Relaxed structures: amorphous SiO2/HfO2 with an oxide layer of 75% Pm and 25% Nb

Each slab has the added oxide between SiO2 below and HfO2 above. Learned potentials melted, quenched and relaxed it. DFT then relaxed only its middle, for up to 12 steps.

A slab (Hf24Nb2O110Pm6Si24), relaxed in r2SCAN:
166
Lattice="10.5 0 0 0 10.5 0 0 0 29" pbc="T T F"
O 7.008 1.477 5.066
O 7.602 4.289 5.099
O 7.91 9.407 5.151
O 3.692 1.853 5.266
O 8.846 6.849 5.324
O 3.615 4.779 5.366
O 2.352 7.379 5.441
O 5.194 10.15 5.47
O 0.074 8.82 5.674
Si 6.789 10.482 5.71
Si 7.038 2.917 5.835
O 2.514 9.981 5.768
Si 9.007 8.393 5.877
Si 3.836 0.393 6.02
Si 3.943 3.288 6.02
Si 7.943 5.652 5.971
Si 2.973 6.073 6.189
Si 1.629 8.667 6.162
O 6.534 6.389 6.283
O 5.534 3.272 6.376
O 1.665 5.462 6.94
O 8.116 2.613 7.001
O 2.869 3.189 7.25
O 4.109 6.675 7.195
O 8.678 5.124 7.335
O 6.96 10.434 7.331
O 8.649 8.45 7.475
O 3.984 0.674 7.625
O 0.127 3.354 7.554
Si 5.672 6.67 7.614
Si 1.584 4.051 7.718
Si 9.042 3.619 7.849
O 1.655 8.47 7.788
O 6.181 8.06 8.31
Si 7.398 9.168 8.251
O 5.913 5.393 8.583
Si 3.547 0.482 9.175
O 1.781 4.491 9.289
O 9.062 3.239 9.394
Si 1.503 8.693 9.373
O 2.864 9.585 9.625
O 2.674 1.818 9.666
O 1.174 7.177 9.825
O 7.659 9.623 9.752
O 4.802 3.628 10.003
O 4.803 0.925 10.129
Si 5.88 4.832 10.133
O 0.33 9.5 10.174
Si 1.782 5.776 10.322
Si 4.064 2.333 10.609
O 7.433 1.583 10.699
O 3.268 6.228 10.72
Si 8.266 2.971 10.789
O 7.224 4.197 10.753
Si 7.505 0.02 11.091
O 5.654 6.011 11.22
Pm 1.196 2.737 11.458
O 0.947 5.132 11.517
Si 10.463 9.837 11.74
O 9.361 2.868 11.934
Si 4.333 6.696 11.851
O 8.874 10.226 11.923
O 3.453 2.6 12.028
O 4.503 8.295 11.969
O 6.291 10.199 12.07
O 0.684 0.667 12.232
O 0.187 8.592 12.788
Si 5.269 9.313 13.002
O 3.81 6.179 13.274
O 0.913 3.203 13.717
Pm 0.484 5.675 13.658
O 4.335 10.302 13.84
Pm 9.576 1.495 14.036
O 6.241 8.398 13.97
O 7.882 3.003 14.368
O 4.761 4.011 14.466
Si 0.085 8.73 14.489
Pm 5.719 2.026 14.662
Si 3.942 5.348 14.684
O 9.028 8.493 14.902
O 7.629 0.316 14.962
O 2.31 5.002 14.978
O 0.994 7.476 14.966
O 0.68 10.128 14.997
O 9.864 5.12 15.442
O 3.11 1.882 15.472
Nb 1.753 3.112 15.479
Nb 7.197 9.096 15.481
O 4.324 6.281 15.927
Pm 3.055 10.104 15.932
O 0.13 2.249 15.991
Hf 8.15 4.158 15.979
O 6.997 5.675 16.237
O 5.443 9.748 16.183
O 6.476 2.945 16.601
Pm 0.827 6.306 17.05
O 1.617 3.882 17.281
O 7.28 8.38 17.312
Hf 5.535 6.001 17.533
O 2.056 8.396 17.549
O 1.635 0.711 17.835
O 9.204 3.872 17.774
O 4.268 0.749 17.938
O 9.617 0.667 18.047
O 4.567 4.265 18.044
O 9.884 7.842 17.96
O 6.83 0.75 18.134
O 4.684 7.755 18.126
Hf 0.282 2.405 18.171
Hf 5.606 2.384 18.301
Hf 5.704 9.552 18.282
Hf 0.467 9.548 18.38
O 1.988 6.038 19.028
O 7.15 5.972 18.978
Hf 8.388 7.697 19.332
Hf 3.104 7.771 19.431
Hf 8.253 0.712 19.524
Hf 2.934 0.811 19.511
O 1.817 2.631 19.541
Hf 3.076 4.367 19.471
Hf 8.339 4.373 19.547
O 7.064 2.776 19.587
O 7.158 9.334 19.709
O 1.825 9.512 19.846
O 9.619 2.506 19.932
O 4.357 9.588 19.916
O 4.305 2.479 19.957
O 4.287 6.019 20.006
O 9.525 6.008 19.982
O 9.622 9.5 19.964
O 3.185 0.778 21.61
O 8.435 0.761 21.609
O 3.185 4.272 21.603
O 8.435 4.262 21.604
O 3.185 7.78 21.606
O 8.435 7.765 21.607
O 0.464 0.771 21.805
O 5.714 0.769 21.802
O 0.464 4.269 21.805
O 5.714 4.269 21.799
O 0.462 7.774 21.806
O 5.714 7.772 21.801
Hf 4.599 2.52 22.088
Hf 9.85 2.519 22.09
Hf 4.602 6.021 22.084
Hf 9.852 6.018 22.09
Hf 4.598 9.521 22.092
Hf 9.848 9.521 22.093
Hf 1.935 0.774 23.196
Hf 7.184 0.764 23.193
Hf 1.94 4.272 23.191
Hf 7.187 4.264 23.189
Hf 1.937 7.775 23.193
Hf 7.185 7.765 23.192
O 0.789 2.524 23.621
O 3.232 2.527 23.565
O 6.038 2.518 23.616
O 8.479 2.513 23.562
O 0.794 6.024 23.616
O 3.235 6.024 23.557
O 6.041 6.018 23.613
O 8.484 6.009 23.562
O 0.787 9.526 23.622
O 3.23 9.526 23.567
O 6.037 9.517 23.62
O 8.479 9.51 23.567

A slab (Hf24Nb2O110Pm6Si24), relaxed in r2SCAN:
166
Lattice="10.5 0 0 0 10.5 0 0 0 30" pbc="T T F"
O 0.666 5.363 5.391
O 9.705 2.914 5.473
O 4.953 0.424 5.831
O 2.442 7.147 5.761
O 10.183 0.298 5.9
O 7.594 1.298 5.911
O 0.193 8.203 5.997
O 2.316 9.972 5.998
Si 9.18 1.547 6.249
Si 10.303 4.247 6.206
O 4.221 5.457 6.239
Si 0.956 6.766 6.214
O 5.508 2.968 6.367
Si 6.073 1.426 6.513
O 6.653 5.391 6.504
O 4.506 8.368 6.459
Si 0.749 9.684 6.463
Si 3.874 9.891 6.534
O 9.153 5.271 6.665
Si 3.725 6.947 6.696
Si 5.353 4.503 6.884
O 0.578 3.699 7.528
Si 7.882 5.614 7.51
O 9.308 1.839 7.848
O 0.909 6.389 7.813
O 6.154 0.969 8.079
O 0.769 9.697 8.096
O 3.804 10.355 8.098
O 7.91 7.113 8.16
O 3.369 6.848 8.293
O 5.13 4.514 8.505
Si 10.492 2.656 8.623
O 7.689 4.542 8.731
Si 4.909 0.551 9.048
O 1.204 1.643 9.001
Si 2.011 6.292 8.999
Si 1.209 0.08 9.377
Si 6.326 4.702 9.633
O 4.361 1.935 9.679
Si 8.13 6.88 9.841
O 9.934 3.388 9.923
O 1.503 5.015 9.891
O 1.754 7.492 10.112
O 9.46 5.977 10.21
O 5.426 10.093 10.248
O 2.614 10.366 10.238
O 6.705 6.163 10.3
Si 0 4.76 10.556
O 8.35 8.245 10.697
O 6.035 3.636 10.787
O 0.331 10.312 10.764
Si 4.72 2.688 11.066
Si 1.763 10.319 11.633
Si 1.961 7.4 11.698
O 3.549 3.422 11.816
Si 5.656 10.44 11.811
O 3.283 6.468 11.955
O 5.205 1.476 12.12
O 0.114 4.42 12.145
O 7.237 10.239 12.098
Si 8.103 8.84 12.178
O 2.031 8.881 12.362
O 0.735 6.808 12.569
O 1.929 0.869 12.794
O 4.771 9.481 12.783
O 7.152 7.886 13.112
Si 0.599 5.389 13.36
Si 3.559 5.829 13.429
O 9.205 9.166 13.373
O 2.163 5.023 13.839
Pm 3.326 2.569 13.9
O 4.712 4.877 14.008
O 3.888 7.251 14.242
Si 4.322 8.849 14.199
O 10.177 5.431 14.64
Pm 0.834 10.164 14.685
Nb 7.609 8.88 14.793
O 3.171 9.622 14.977
O 1.625 1.787 15.185
O 5.156 1.876 15.226
O 5.657 8.736 15.192
O 8.118 10.482 15.471
Pm 5.71 6.077 15.716
O 8.007 7.472 15.894
O 1.026 8.286 16.013
Pm 10.091 6.678 16.477
O 10.495 0.531 16.798
O 3.349 3.25 16.798
Pm 8.629 1.823 16.877
Nb 4.811 1.739 16.991
O 3.846 6.237 17.011
Hf 1.489 2.031 17.138
O 6.607 4.627 17.118
O 3.49 0.522 17.231
O 10.46 3.368 17.244
Pm 3.029 8.569 17.152
O 6.341 0.758 17.647
Hf 3.415 4.692 18.29
O 9.276 5.929 18.499
O 5.102 2.984 18.716
O 1.373 8.482 18.739
O 5.435 8.496 18.677
O 8.706 0.632 18.794
O 1.458 0.763 18.777
O 8.706 8.618 18.783
O 1.86 3.269 18.945
O 8.493 3.291 18.946
O 1.761 5.767 18.86
Hf 6.723 4.426 19.089
Hf 6.997 9.774 19.053
Hf 10.447 9.978 19.101
Hf 0.012 4.419 19.166
O 4.824 5.498 19.482
O 7.118 6.064 20.189
Hf 8.821 7.138 20.243
Hf 1.535 7.256 20.334
Hf 5.314 7.301 20.313
O 6.761 0.722 20.438
O 3.515 0.699 20.454
Hf 1.841 1.834 20.458
Hf 5.021 1.917 20.522
Hf 8.617 1.894 20.452
O 10.372 0.716 20.704
O 10.445 5.948 20.686
O 3.425 7.917 20.741
O 10.371 3.235 20.809
O 6.97 8.54 20.819
O 10.428 8.544 20.806
O 6.835 3.257 20.879
O 3.445 3.232 20.952
O 1.665 2.08 22.534
O 5.168 2.077 22.529
O 8.667 2.081 22.529
O 1.674 7.33 22.516
O 5.168 7.329 22.527
O 8.667 7.331 22.52
O 1.673 4.605 22.718
O 5.171 4.605 22.719
O 8.671 4.608 22.717
O 1.672 9.86 22.713
O 5.173 9.856 22.726
O 8.67 9.858 22.72
Hf 3.422 3.489 23.013
Hf 6.921 3.491 23.008
Hf 10.42 3.493 23.014
Hf 3.42 8.742 23.005
Hf 6.921 8.743 23.01
Hf 10.421 8.746 22.999
Hf 1.67 0.825 24.114
Hf 5.172 0.828 24.115
Hf 8.671 0.83 24.113
Hf 1.674 6.082 24.102
Hf 5.172 6.076 24.11
Hf 8.672 6.081 24.105
O 3.42 2.122 24.489
O 6.919 2.122 24.484
O 10.414 2.126 24.491
O 3.423 4.931 24.535
O 6.922 4.93 24.533
O 10.423 4.936 24.532
O 3.415 7.374 24.48
O 6.924 7.371 24.482
O 10.422 7.376 24.47
O 3.417 10.179 24.533
O 6.924 10.18 24.541
O 10.423 10.181 24.53

A slab (Hf24Nb2O110Pm6Si24), relaxed in r2SCAN:
166
Lattice="10.5 0 0 0 10.5 0 0 0 30" pbc="T T F"
O 9.567 7.525 5.347
O 6.724 8.22 5.326
O 1.742 6.793 5.803
O 4.538 7.1 5.847
Si 8.147 7.855 6.115
Si 0.199 6.823 6.325
Si 5.357 8.448 6.264
O 7.968 3.675 6.495
O 10.166 5.298 6.575
Si 3.17 6.574 6.575
O 4.016 9.436 6.606
O 6.979 1.038 6.788
O 5.403 3.307 6.776
O 3.407 5.007 6.827
O 8.493 9.266 6.897
O 7.877 6.436 6.96
Si 6.842 2.643 7.123
Si 8.683 5.002 7.181
O 6.141 8.973 7.621
Si 7.304 10.127 7.609
Si 4.506 4.257 7.742
O 0.11 7.643 7.727
O 3.148 7.397 7.98
Si 3.329 9.028 8.054
O 1.824 9.548 8.304
O 6.963 2.756 8.733
O 5.345 5.358 8.656
O 3.683 3.305 8.753
O 8.854 4.557 8.754
Si 0.592 8.653 8.891
O 7.638 0.006 9.135
O 9.391 1.949 9.381
O 4.172 9.455 9.37
O 10.077 9.801 9.374
Si 8.342 3.201 9.477
Si 9.046 0.419 9.878
Si 4.479 4.428 9.926
O 0.702 7.677 10.174
O 3.255 5.413 10.365
O 3.294 1.272 10.625
Si 3.913 10.332 10.689
O 8.117 3.466 11.053
O 5.348 3.866 11.109
Si 10.484 6.982 11.44
O 9.033 0.418 11.534
O 5.33 10.352 11.509
O 0.848 5.612 11.613
O 8.895 6.739 11.566
Si 2.467 5.614 11.726
O 2.889 9.525 11.766
O 6.986 8.449 12.119
O 6.556 5.883 12.349
Nb 6.998 4.039 12.453
O 3.002 6.943 12.489
Si 7.657 7.05 12.622
Pm 2.749 1.865 12.683
O 2.834 4.312 12.65
O 0.311 7.962 12.66
Si 5.927 9.478 12.701
O 0.513 1.788 12.809
Si 9.693 0.882 12.964
Si 3.115 8.464 12.96
O 5.964 2.689 13.382
O 4.659 8.72 13.526
O 8.328 4.313 13.673
O 6.569 10.478 13.827
O 10.057 10.046 13.937
O 8.765 1.674 14.028
Si 0.393 8.656 14.079
O 4.216 0.904 14.223
O 7.943 7.211 14.186
O 2.074 8.841 14.196
Si 5.763 1.416 14.311
Si 2.756 4.473 14.319
O 1.541 5.486 14.615
O 2.241 3.021 14.714
O 4.28 4.931 14.697
Pm 10.362 3.491 14.759
O 10.371 7.82 15.341
O 6.233 1.454 15.836
Pm 8.288 0.377 15.893
Pm 4.541 9.772 15.898
O 3.91 7.412 16.102
O 0.239 1.748 16.201
Pm 8.336 6.757 16.313
Nb 4.61 5.736 16.398
Pm 1.465 6.724 16.516
O 9.99 5.111 16.669
O 6.432 5.338 16.707
O 6.636 9.329 16.715
O 2.436 10.334 16.762
Si 0.947 0.516 16.929
O 2.999 4.895 16.923
O 10.225 9.918 16.926
O 4.715 0.496 18.513
O 8.193 0.47 18.5
O 8.204 3.277 18.461
O 4.704 5.863 18.539
O 8.353 8.377 18.471
O 4.596 8.565 18.513
O 1.083 0.673 18.601
O 1.221 3.367 18.624
O 4.737 3.35 18.586
O 8.21 5.79 18.6
O 1.231 5.871 18.636
O 1.232 8.537 18.597
Hf 9.944 4.478 18.745
Hf 6.457 9.652 18.748
Hf 6.514 4.449 18.848
Hf 2.962 9.731 18.945
Hf 2.96 4.421 18.953
Hf 9.896 9.639 18.967
Hf 8.196 1.854 20.049
Hf 4.761 1.856 20.051
Hf 8.234 7.078 20.13
Hf 4.7 7.152 20.104
Hf 1.164 1.986 20.169
Hf 1.215 7.148 20.174
O 6.476 8.212 20.21
O 6.497 2.979 20.316
O 9.902 2.997 20.301
O 2.988 2.942 20.383
O 9.96 8.22 20.442
O 2.972 8.255 20.404
O 6.466 0.445 20.496
O 2.923 0.452 20.529
O 6.445 5.682 20.52
O 9.96 5.679 20.511
O 9.929 0.458 20.555
O 2.988 5.713 20.559
O 1.202 1.586 22.229
O 4.714 1.587 22.226
O 8.207 1.593 22.227
O 1.211 6.835 22.221
O 4.706 6.838 22.224
O 8.206 6.841 22.221
O 1.208 4.306 22.418
O 4.707 4.308 22.414
O 8.207 4.313 22.422
O 1.205 9.558 22.419
O 4.707 9.56 22.423
O 8.206 9.563 22.418
Hf 2.956 0.172 22.709
Hf 6.456 0.178 22.711
Hf 9.956 0.178 22.71
Hf 2.957 5.424 22.705
Hf 6.456 5.427 22.704
Hf 9.958 5.425 22.704
Hf 1.206 2.839 23.812
Hf 4.708 2.841 23.808
Hf 8.207 2.84 23.813
Hf 1.205 8.086 23.807
Hf 4.706 8.087 23.81
Hf 8.205 8.091 23.806
O 2.959 1.544 24.179
O 6.461 1.546 24.187
O 9.954 1.545 24.187
O 2.958 3.986 24.235
O 6.454 3.989 24.233
O 9.958 3.988 24.236
O 2.957 6.792 24.18
O 6.455 6.795 24.178
O 9.959 6.794 24.176
O 2.953 9.234 24.238
O 6.457 9.236 24.236
O 9.954 9.236 24.234

A slab (Hf24Nb2O110Pm6Si24), relaxed in r2SCAN:
166
Lattice="10.5 0 0 0 10.5 0 0 0 30" pbc="T T F"
O 8.241 4.316 5.396
O 5.349 4.508 5.528
O 0.232 5.026 5.515
O 10.277 2.437 5.917
O 2.716 5.594 5.929
O 0.695 7.567 5.985
Si 9.689 3.949 6.101
Si 6.854 4.629 6.21
O 0.072 10.287 6.164
Si 1.188 6.043 6.332
O 2.595 9.152 6.344
O 8.18 1.117 6.357
Si 3.985 4.705 6.454
O 5.634 1.477 6.577
Si 9.772 1.103 6.715
O 3.477 3.138 6.692
O 6.851 6.189 6.72
Si 0.996 9.025 6.652
O 5.046 8.304 7.157
Si 7.044 1.832 7.272
Si 4.295 1.884 7.389
O 6.988 3.467 7.362
Si 3.743 9.258 7.493
O 3.729 0.395 7.707
O 9.613 4.097 7.728
O 4.532 5.652 7.704
Si 5.669 6.847 7.659
O 0.929 5.877 7.943
O 0.747 9.041 8.262
O 9.845 1.242 8.367
O 7.288 1.22 8.768
O 4.702 2.615 8.774
Si 10.188 5.199 8.767
O 3.22 8.6 8.886
O 8.946 6.193 9.051
O 6.398 7.083 9.085
Si 8.724 1.062 9.517
Si 1.808 9.259 9.509
O 6.641 4.514 9.565
Si 7.434 5.939 9.704
O 2.256 0.283 9.902
Si 5.412 3.51 9.935
O 8.699 9.995 9.998
O 0.192 4.568 10.138
O 4.262 4.389 10.648
O 8.865 2.037 10.757
O 1.167 8.743 10.921
O 6.067 2.49 11.07
O 2.484 2.533 11.163
Si 2.735 0.956 11.298
O 7.724 5.84 11.333
Si 8.399 9.783 11.564
O 4.317 0.63 11.682
Si 3.139 3.91 11.731
Si 0.423 5.034 11.688
O 10.244 6.525 11.844
O 6.986 0.054 11.914
O 2.034 5.093 11.884
Si 5.8 1.169 12.019
O 8.147 8.245 11.958
Si 8.712 6.781 12.262
Si 0.776 9.54 12.337
O 9.767 10.185 12.32
O 1.843 0.274 12.465
Pm 8.197 3.213 12.483
O 10.173 4.07 12.699
O 3.82 3.601 13.119
O 6.092 1.759 13.515
O 0.843 8.657 13.664
O 8.512 6.341 13.785
O 8.65 1.735 14.232
O 6.557 4.586 14.156
Si 7.268 5.922 14.792
Pm 4.76 3.352 15.004
O 6.329 7.283 14.976
Nb 7.244 1.159 15.2
O 2.715 1.693 15.346
Pm 4.056 7.413 15.289
O 3.098 9.52 15.489
O 5.2 0.784 15.694
O 3.642 5.239 15.758
Pm 0.766 9.023 15.812
Si 3.649 0.465 15.915
O 7.783 10.05 15.953
O 7.13 2.651 16.306
O 7.854 5.68 16.316
O 1.883 7.138 16.336
O 0.634 3.862 16.671
O 0.236 0.586 17.048
Hf 1.599 2.112 17.017
Hf 2.093 5.323 17.03
Pm 7.268 8.11 16.997
O 9.695 7.758 17.133
O 4.964 7.629 17.315
Pm 8.801 3.882 17.38
O 3.309 0.707 17.535
O 3.17 3.423 17.653
O 8.502 1.86 18.567
O 0.616 5.909 18.736
O 3.199 5.787 18.765
O 6.138 9.425 18.837
O 5.543 2.225 18.916
Nb 10.015 7.583 18.939
O 0.812 9.139 18.929
Hf 9.923 0.502 19.036
O 0.906 2.102 18.96
O 5.769 5.59 18.99
Hf 4.599 0.319 19.095
Hf 4.482 3.997 19.099
Hf 4.511 7.364 19.209
O 3.533 9.105 19.17
O 8.787 9.252 19.151
O 8.322 6.838 19.486
O 8.098 4.08 19.693
Hf 7.233 2.263 20.16
O 3.042 0.675 20.382
O 3.032 3.887 20.442
Hf 1.723 5.675 20.45
Hf 7.092 5.594 20.517
Hf 2.034 9.232 20.532
Hf 7.231 9.428 20.53
O 8.268 0.622 20.676
Hf 1.796 2.28 20.688
O 2.889 7.353 20.718
O 5.94 7.505 20.822
O 0.514 0.442 20.887
O 5.762 0.41 20.861
O 5.834 3.914 20.904
O 0.366 7.423 20.859
O 0.575 3.996 20.962
O 3.93 2.22 22.502
O 9.179 2.214 22.502
O 3.928 5.715 22.502
O 9.178 5.718 22.502
O 3.928 9.214 22.5
O 9.178 9.216 22.503
O 1.209 2.215 22.698
O 6.457 2.215 22.7
O 1.207 5.711 22.698
O 6.457 5.717 22.697
O 1.205 9.214 22.698
O 6.458 9.216 22.698
Hf 0.094 0.465 22.984
Hf 5.346 0.465 22.983
Hf 0.094 3.963 22.985
Hf 5.343 3.966 22.985
Hf 0.093 7.462 22.984
Hf 5.343 7.466 22.984
Hf 2.681 2.215 24.088
Hf 7.931 2.215 24.089
Hf 2.681 5.712 24.088
Hf 7.929 5.716 24.087
Hf 2.68 9.213 24.085
Hf 7.932 9.215 24.089
O 1.536 0.465 24.511
O 3.978 0.467 24.453
O 6.785 0.465 24.514
O 9.228 0.468 24.46
O 1.534 3.963 24.515
O 3.977 3.968 24.46
O 6.784 3.967 24.512
O 9.225 3.966 24.457
O 1.537 7.463 24.508
O 3.978 7.465 24.459
O 6.786 7.468 24.511
O 9.229 7.465 24.46

A slab (Hf24Nb2O110Pm6Si24), relaxed in r2SCAN:
166
Lattice="10.5 0 0 0 10.5 0 0 0 30" pbc="T T F"
O 6.974 1.133 5.443
O 4.211 0.313 5.624
O 9.504 0.503 5.633
O 8.792 3.213 5.633
O 1.548 0.157 5.668
Si 8.408 1.641 6.032
O 10.424 8.464 6.161
Si 5.689 0.572 6.294
Si 2.854 0.858 6.34
O 9.564 5.928 6.281
Si 0.152 10.073 6.327
O 3.076 2.492 6.415
Si 8.686 4.574 6.578
O 7.142 5.053 6.56
O 6.045 9.573 6.788
Si 9.586 7.378 7.058
O 4.683 4.481 7.177
O 8.088 7.968 7.158
O 5.433 1.809 7.331
Si 4.251 2.934 7.476
Si 5.97 5.375 7.624
O 8.391 1.663 7.667
O 5.741 6.997 7.703
Si 6.633 8.383 7.701
O 2.651 0.529 7.95
O 0.504 2.255 8.005
O 0.215 10.229 7.962
O 9.149 4.119 8.072
Si 9.465 2.589 8.469
Si 1.196 0.878 8.584
O 10.138 7.206 8.592
O 3.826 2.789 9.016
O 6.43 4.784 9.06
O 6.766 9.087 9.143
O 1.646 5.052 9.17
Si 0.856 6.521 9.514
O 2.013 7.656 9.642
Si 2.824 4.058 9.801
O 9.189 2.48 10.039
O 1.075 0.575 10.128
O 4.039 5.04 10.127
Pm 5.136 0.718 10.332
Si 5.626 4.743 10.505
Si 7.843 9.114 10.535
O 3.766 9.532 10.566
O 9.301 9.916 10.557
O 8.161 7.539 10.746
O 0.084 6.34 10.902
Si 2.647 8.45 10.917
O 2.234 3.117 10.954
O 8.373 4.896 11.01
O 5.822 3.277 11.124
Si 8.967 3.42 11.364
Si 9.05 6.349 11.451
O 6.784 9.868 11.505
Si 0.197 10.381 11.465
O 5.746 5.953 11.62
O 1.394 9.16 11.769
O 3.309 7.322 11.903
O 10.422 3.722 11.988
Si 1.201 2.779 12.181
O 0.725 1.255 12.344
O 4.891 1.181 12.401
O 8.102 2.55 12.385
Si 4.444 6.373 12.584
O 9.025 6.493 13.019
O 9.913 9.918 13.001
Hf 6.248 2.588 13.097
O 3.844 4.917 13.051
Pm 5.406 9.71 13.539
O 1.895 3.223 13.565
O 5.101 7.26 13.755
O 1.267 6.815 14.024
O 6.856 0.999 14.207
Si 3.17 3.981 14.207
O 6.37 4.18 14.267
Pm 7.276 6.443 14.283
Pm 1.299 8.992 14.253
O 7.378 8.878 14.416
Hf 8.559 10.426 14.36
O 3.414 10.216 14.696
O 4.08 2.838 14.907
Si 1.339 5.903 15.318
O 9.369 1.823 15.411
O 2.722 5.013 15.386
O 0.149 4.754 15.569
O 9.735 9.437 15.737
Hf 3.224 1.025 16.154
O 1.606 2.323 16.342
Nb 10.44 3.008 16.284
O 7.696 5.639 16.287
Pm 5.832 3.873 16.469
O 1.352 6.952 16.545
O 1.553 10.097 16.484
O 5.173 1.4 16.708
Si 0.087 9.814 17.056
O 9.905 0.448 17.991
O 9.745 3.152 18.096
Pm 8.33 6.665 18.134
O 3.404 0.526 18.237
O 4.056 3.17 18.207
O 10.466 8.558 18.158
O 6.075 5.402 18.272
O 6.812 2.848 18.378
O 6.794 0.347 18.487
Hf 1.564 7.071 18.51
O 6.484 8.032 18.474
O 3.32 8.237 18.493
Nb 5.063 1.439 18.648
Hf 8.401 1.548 18.816
O 3.003 5.687 18.815
O 0.117 5.76 18.909
Hf 4.83 6.846 19.023
Hf 3.362 4.029 19.897
Hf 6.602 4.241 19.949
Hf 10.101 4.168 19.944
O 8.298 5.265 19.914
Hf 3.124 9.661 19.941
Hf 6.787 9.361 19.965
Hf 10.246 9.55 20.05
O 1.402 0.124 20.103
O 4.961 0.113 20.133
O 8.553 0.178 20.262
O 1.468 3.36 20.291
O 5.029 2.721 20.411
O 8.513 2.803 20.422
O 1.417 8.055 20.383
O 8.51 8.159 20.354
O 4.931 5.36 20.462
O 5.003 8.132 20.525
O 3.22 4.012 22.087
O 6.731 4.01 22.09
O 10.227 4.012 22.09
O 3.223 9.259 22.082
O 6.731 9.259 22.084
O 10.226 9.26 22.083
O 3.222 1.483 22.282
O 6.727 1.482 22.279
O 10.224 1.483 22.285
O 3.225 6.732 22.283
O 6.724 6.73 22.279
O 10.223 6.731 22.283
Hf 1.473 2.599 22.574
Hf 4.974 2.596 22.566
Hf 8.476 2.6 22.572
Hf 1.473 7.846 22.564
Hf 4.975 7.846 22.567
Hf 8.474 7.848 22.565
Hf 3.223 0.007 23.669
Hf 6.726 0.011 23.669
Hf 10.224 0.008 23.67
Hf 3.223 5.26 23.674
Hf 6.724 5.262 23.673
Hf 10.223 5.261 23.676
O 1.476 3.964 24.05
O 4.971 3.965 24.038
O 8.479 3.966 24.049
O 1.476 9.211 24.039
O 4.975 9.214 24.038
O 8.477 9.214 24.04
O 1.473 1.154 24.1
O 4.975 1.155 24.092
O 8.474 1.157 24.099
O 1.473 6.407 24.097
O 4.976 6.408 24.1
O 8.47 6.409 24.097
